Relaxed surfaces of Ta11B4Bi2Na (Pmmm)

Miller indices refer to the conventional cell with roughly a = 3.3 Å, b = 3.2 Å, c = 27.4 Å. A slab's termination, or an adsorbate's site, needn't be the most stable one. Unless it was free, the lattice is the bulk crystal's, which may come from another functional.

A (001) slab (8 B, 4 Bi, 2 Na and 22 Ta atoms), relaxed in r2SCAN:
36
Lattice="4.6598 0 0 0.1284 4.658 0 0 0 42.2405" pbc="T T F"
Na 1.261 3.494 7.761
Bi 1.197 1.165 9.98
Bi 3.591 3.494 9.98
Ta 3.527 1.165 11.909
Ta 1.261 3.494 11.902
Ta 1.197 1.165 13.46
Ta 3.591 3.494 13.46
Ta 3.527 1.165 15.061
Ta 1.261 3.494 15.063
Ta 1.197 1.165 16.845
Ta 3.591 3.494 16.845
B 3.527 1.165 17.585
B 1.261 3.494 17.585
B 0 0 18.628
B 2.394 2.329 18.628
Ta 2.33 0 19.402
Ta 0.064 2.329 19.402
Ta 0 0 21.12
Ta 2.394 2.329 21.12
Ta 2.33 0 22.839
Ta 0.064 2.329 22.839
B 0 0 23.612
B 2.394 2.329 23.612
B 3.527 1.165 24.655
B 1.261 3.494 24.655
Ta 1.197 1.165 25.395
Ta 3.591 3.494 25.395
Ta 3.527 1.165 27.178
Ta 1.261 3.494 27.18
Ta 1.197 1.165 28.781
Ta 3.591 3.494 28.781
Ta 3.527 1.165 30.339
Ta 1.261 3.494 30.332
Bi 1.197 1.165 32.26
Bi 3.591 3.494 32.26
Na 3.527 1.165 34.479

A (111) slab (20 B, 10 Bi, 5 Na and 55 Ta atoms), relaxed in r2SCAN with the first 28 atoms held:
90
Lattice="4.6598 0 0 2.2657 27.4395 0 0 0 25.903" pbc="T T F"
Ta 5.793 18.175 11.01
Ta 3.463 19.717 11.142
Ta 5.793 21.307 11.277
Ta 3.463 23.085 11.429
B 5.793 23.819 11.491
B 3.527 3.423 12.091
Ta 1.197 4.157 12.154
Ta 3.527 5.935 12.305
Ta 1.197 7.525 12.441
Ta 3.527 9.067 12.572
Bi 1.197 11.015 12.738
B 4.66 24.762 12.74
Ta 2.33 25.528 12.806
Na 3.527 13.522 12.952
Ta 4.66 27.242 12.952
Ta 4.724 1.516 13.097
B 2.394 2.282 13.163
Bi 5.857 16.03 13.165
Ta 3.527 17.977 13.331
Ta 5.857 19.519 13.462
Ta 3.527 21.109 13.598
Ta 5.857 22.887 13.749
B 3.527 23.621 13.812
B 1.261 3.225 14.412
Ta 3.591 3.959 14.474
Ta 1.261 5.738 14.626
Ta 3.591 7.327 14.761
Ta 1.261 8.87 14.893
Bi 1.132 10.366 6.742
Na 3.441 15.41 7.141
Bi 5.768 17.489 7.423
B 3.389 3.692 7.67
Ta 1.043 4.365 7.716
Ta 3.429 6.084 7.663
Ta 1.124 7.567 7.733
Ta 3.461 9.118 7.751
Ta 2.26 0.108 8.295
B 4.52 25.172 8.307
Ta 2.177 25.866 8.377
B 2.287 2.55 8.521
Ta 4.599 1.831 8.618
Ta 3.438 18.576 8.674
Ta 5.761 20.084 8.825
Ta 3.42 21.552 8.949
B 3.413 24.005 9.123
Ta 5.726 23.31 9.237
B 1.113 3.546 9.87
Ta 3.456 4.296 9.918
Ta 1.139 6.026 10.009
Ta 1.165 9.218 10.008
Bi 3.496 11.048 10.028
Ta 3.479 7.646 10.073
Na 1.169 13.525 10.16
Bi 3.467 16.278 10.542
B 2.247 24.959 10.504
Ta 4.587 25.728 10.575
Ta 6.922 27.417 10.666
Ta 2.33 1.677 10.823
B 4.663 2.45 10.893
B 2.391 24.594 15.01
Ta 4.724 25.367 15.08
Ta 2.398 27.067 15.237
Ta 2.467 1.316 15.328
B 4.807 2.085 15.399
Bi 3.587 10.766 15.361
Na 1.225 13.52 15.743
Ta 3.575 19.398 15.83
Bi 3.558 15.996 15.875
Ta 5.889 17.827 15.895
Ta 5.915 21.018 15.894
Ta 3.598 22.748 15.985
B 5.941 23.498 16.033
Ta 1.328 3.734 16.666
B 3.641 3.039 16.78
Ta 3.634 5.492 16.954
Ta 1.293 6.96 17.078
Ta 3.616 8.469 17.229
Ta 2.455 25.214 17.285
B 4.767 24.494 17.382
Ta 0.217 1.178 17.526
B 2.534 1.873 17.596
Ta 4.794 26.937 17.608
Ta 3.593 17.926 18.152
Ta 5.93 19.477 18.17
Ta 3.625 20.96 18.24
Ta 6.01 22.679 18.187
B 3.665 23.353 18.233
Bi 1.286 9.555 18.48
Na 3.613 11.634 18.762
Bi 5.922 16.678 19.161

A (113) slab (20 B, 10 Bi, 5 Na and 55 Ta atoms), relaxed in r2SCAN with the first 34 atoms held:
90
Lattice="4.6598 0 0 2.1372 28.2192 0 0 0 27.1928" pbc="T T F"
Ta 3.334 23.793 11.411
B 5.664 24.506 11.593
Ta 1.133 6.156 11.711
Ta 2.33 1.666 11.766
B 4.66 2.412 11.956
Bi 5.728 16.548 11.963
Ta 3.463 7.702 12.106
Ta 3.399 18.441 12.447
Ta 1.133 9.201 12.489
Ta 5.728 19.941 12.83
Bi 3.463 11.095 12.973
B 4.531 25.231 12.98
Ta 3.399 21.487 13.225
Ta 2.201 25.977 13.171
B 3.527 3.136 13.343
Ta 1.197 3.85 13.526
Na 1.133 13.533 13.596
Ta 4.531 27.643 13.596
Ta 5.728 23.216 13.667
B 3.399 23.93 13.849
Ta 4.724 1.089 14.022
Ta 3.527 5.579 13.968
B 2.394 1.835 14.213
Bi 3.463 15.971 14.22
Ta 1.197 7.125 14.363
Ta 3.527 8.625 14.746
Ta 5.793 17.865 14.703
Ta 3.463 19.364 15.087
Bi 1.197 10.518 15.23
B 2.266 24.654 15.237
Ta 4.596 25.4 15.427
Ta 5.793 20.91 15.482
B 1.261 2.56 15.6
Ta 3.591 3.273 15.782
Bi 5.648 19.177 6.377
Na 5.709 16.349 7.601
Ta 3.315 19.852 7.887
Ta 5.64 21.349 8.33
Ta 3.297 22.76 8.702
B 4.388 26.417 8.682
Ta 6.71 27.081 8.865
B 3.4 4.249 9.039
Ta 2.258 0.542 9.053
Ta 1.047 4.897 9.2
Ta 5.599 24.426 9.285
B 3.285 25.128 9.299
Ta 3.424 6.631 9.492
Bi 1.114 11.121 9.521
Bi 3.374 17.298 9.522
Ta 4.599 2.215 9.63
B 2.285 2.952 9.648
Ta 1.113 8.145 9.81
Ta 5.698 19.118 9.964
Ta 3.443 9.657 10.271
Na 3.442 13.346 10.313
Ta 3.352 20.579 10.551
B 2.122 25.821 10.816
Ta 5.675 22.118 10.983
Ta 4.462 26.565 11.014
B 1.114 3.691 11.168
Ta 4.656 0.007 11.362
Ta 3.456 4.414 11.353
Ta 3.47 22.652 15.84
Ta 2.27 27.059 15.831
B 5.811 23.375 16.025
Ta 2.464 0.5 16.179
Ta 1.251 4.948 16.209
B 0.144 1.245 16.377
Ta 3.573 6.487 16.642
Na 3.484 13.72 16.88
Ta 3.482 17.409 16.922
Ta 1.228 7.948 17.229
Ta 5.812 18.92 17.383
B 4.641 24.113 17.545
Ta 2.327 24.851 17.562
Bi 3.552 9.768 17.671
Bi 5.812 15.945 17.672
Ta 3.502 20.435 17.701
B 3.641 1.938 17.894
Ta 1.327 2.64 17.907
Ta 5.879 22.169 17.993
Ta 4.667 26.524 18.14
B 3.526 22.817 18.154
Ta 2.353 28.204 18.328
B 2.537 0.649 18.511
Ta 3.628 4.306 18.49
Ta 1.285 5.716 18.863
Ta 3.61 7.214 19.306
Na 1.216 10.717 19.592
Bi 1.278 7.889 20.816

A (112) slab (20 B, 10 Bi, 5 Na and 55 Ta atoms), relaxed in r2SCAN with the first 32 atoms held:
90
Lattice="4.6598 0 0 -0.1284 27.7345 0 0 0 25.957" pbc="T T F"
B 0 2.454 10.889
Ta 1.069 23.329 10.902
B 3.399 24.054 11.026
Bi 3.463 11.191 11.197
Na 1.133 13.672 11.619
Bi 3.463 16.152 12.042
B 3.527 3.289 12.213
Ta 1.197 4.015 12.337
B 2.266 24.89 12.349
Ta 1.133 18.079 12.37
Ta -0.064 25.648 12.478
Ta 3.527 5.774 12.636
Ta 3.463 19.605 12.63
Ta 2.266 27.343 12.767
Ta 1.197 7.347 12.904
Ta 1.133 21.178 12.898
Ta 0.064 1.304 13.056
B 2.394 2.063 13.185
Ta 3.527 8.873 13.164
Ta 3.463 22.937 13.198
B 1.133 23.663 13.321
Bi 1.197 10.8 13.493
Na 3.527 13.28 13.915
Bi 1.197 15.761 14.338
B 1.261 2.898 14.509
Ta 3.591 3.624 14.632
B 0 24.498 14.645
Ta 3.527 17.688 14.666
Ta 2.33 25.257 14.774
Ta 1.261 5.383 14.932
Ta 1.197 19.214 14.926
Ta 0 26.952 15.063
Bi 3.385 18.144 6.422
Bi 1.121 10.818 7.639
Ta 1.054 19.087 7.722
B 3.394 3.99 7.832
Ta 1.047 4.653 7.936
B 2.122 25.7 7.968
Ta 3.426 6.39 8.065
Ta 3.379 20.609 8.053
Ta 4.443 26.381 8.097
Ta 2.256 0.329 8.151
Ta 1.117 7.903 8.25
Na 3.451 12.989 8.185
Ta 1.033 22.061 8.282
Ta 4.595 2.03 8.595
B 2.284 2.76 8.559
Ta 3.45 9.447 8.584
Ta 3.334 23.768 8.735
B 1.019 24.47 8.692
Bi 1.101 16.687 9.475
Ta 3.429 18.52 9.877
B 1.115 3.626 9.999
Ta 3.453 4.366 10.122
B 4.515 25.292 10.143
Ta 1.086 20.038 10.314
Ta 2.194 26.049 10.279
Ta 1.133 6.079 10.351
Ta 4.527 27.73 10.499
Ta 3.469 7.67 10.608
Ta 1.142 9.279 10.648
Ta 3.409 21.614 10.616
Ta 2.328 1.673 10.791
Ta 3.58 6.931 15.217
Ta 3.529 20.848 15.164
Ta 2.465 0.904 15.261
B 0.145 1.664 15.395
Ta 1.206 22.569 15.411
B 3.548 23.307 15.536
Ta 1.238 8.449 15.684
Bi 3.564 10.339 16.041
Ta 1.328 3.194 16.799
B 3.64 2.492 16.852
Ta 1.221 17.447 16.921
B 2.372 24.164 16.997
Ta 0.06 24.895 16.952
Na 1.223 13.888 17.067
Ta 3.629 4.915 17.241
Ta 3.548 19 17.231
Ta 0.215 0.578 17.447
Ta 1.238 20.511 17.443
Ta 2.401 26.616 17.391
Ta 1.287 6.354 17.527
B 2.533 1.257 17.57
Ta 3.614 22.256 17.59
B 1.261 22.92 17.703
Ta 3.604 7.861 17.771
Bi 3.55 16.066 17.814
Bi 1.271 8.839 19.135
Na 3.599 10.912 19.335

A (110) slab (20 B, 10 Bi, 5 Na and 55 Ta atoms), relaxed in r2SCAN with the first 36 atoms held:
90
Lattice="4.6598 0 0 0 27.3405 0 0 0 25.3806" pbc="T T F"
Ta 2.394 0 10.944
Ta 0.064 1.72 10.944
B 2.394 2.489 10.944
B 2.394 24.851 10.944
Ta 0.064 25.621 10.944
B 1.261 3.535 12.108
Ta 3.591 4.271 12.108
Ta 1.261 6.056 12.108
Ta 3.591 7.652 12.108
Ta 1.261 9.199 12.108
Bi 3.591 11.154 12.108
Na 1.261 13.67 12.108
Bi 3.591 16.187 12.108
Ta 1.261 18.141 12.108
Ta 3.591 19.689 12.108
Ta 1.261 21.284 12.108
Ta 3.591 23.07 12.108
B 1.261 23.806 12.108
Ta 0.128 0 13.273
Ta 2.458 1.72 13.273
B 0.128 2.489 13.273
B 0.128 24.851 13.273
Ta 2.458 25.621 13.273
B 3.655 3.535 14.437
Ta 1.326 4.271 14.437
Ta 3.655 6.056 14.437
Ta 1.326 7.652 14.437
Ta 3.655 9.199 14.437
Bi 1.326 11.154 14.437
Na 3.655 13.67 14.437
Bi 1.326 16.187 14.437
Ta 3.655 18.141 14.437
Ta 1.326 19.689 14.437
Ta 3.655 21.284 14.437
Ta 1.326 23.07 14.437
B 3.655 23.806 14.437
Bi 3.522 10.234 6.327
Bi 3.522 17.107 6.327
Na 1.248 13.67 6.461
Ta 3.517 7.404 7.414
Ta 1.19 8.948 7.368
Ta 1.19 18.392 7.368
Ta 3.517 19.937 7.414
Ta 1.164 5.902 7.472
Ta 1.164 21.438 7.472
B 1.13 3.51 7.655
Ta 3.435 4.178 7.657
Ta 3.435 23.163 7.657
B 1.13 23.83 7.655
Ta 0.004 0 8.545
B 0.023 2.438 8.593
B 0.023 24.903 8.593
Ta 2.332 1.704 8.736
Ta 2.332 25.636 8.736
Na 3.568 13.67 9.421
Bi 1.228 11.079 9.471
Bi 1.228 16.261 9.471
Ta 3.557 9.189 9.558
Ta 3.557 18.152 9.558
Ta 3.534 5.991 9.805
Ta 1.212 7.612 9.759
Ta 1.212 19.728 9.759
Ta 3.534 21.349 9.805
B 3.508 3.512 9.864
Ta 1.191 4.259 9.859
Ta 1.191 23.082 9.859
B 3.508 23.828 9.864
Ta 0.202 1.708 15.509
B 2.545 2.478 15.512
B 2.545 24.862 15.512
Ta 0.202 25.633 15.509
Ta 2.539 0 15.565
Ta 3.719 4.223 16.643
Ta 3.719 23.117 16.643
Ta 1.347 9.138 16.685
Ta 1.347 18.202 16.685
B 1.374 3.554 16.839
Ta 1.365 6.052 16.767
Ta 3.684 7.574 16.762
Ta 3.684 19.767 16.762
Ta 1.365 21.289 16.767
B 1.374 23.786 16.839
Bi 3.677 10.5 17.63
Na 1.319 13.67 17.58
Bi 3.677 16.84 17.63
Ta 2.61 1.738 17.705
B 0.27 2.422 17.724
B 0.27 24.918 17.724
Ta 2.61 25.602 17.705
Ta 0.27 0 17.9
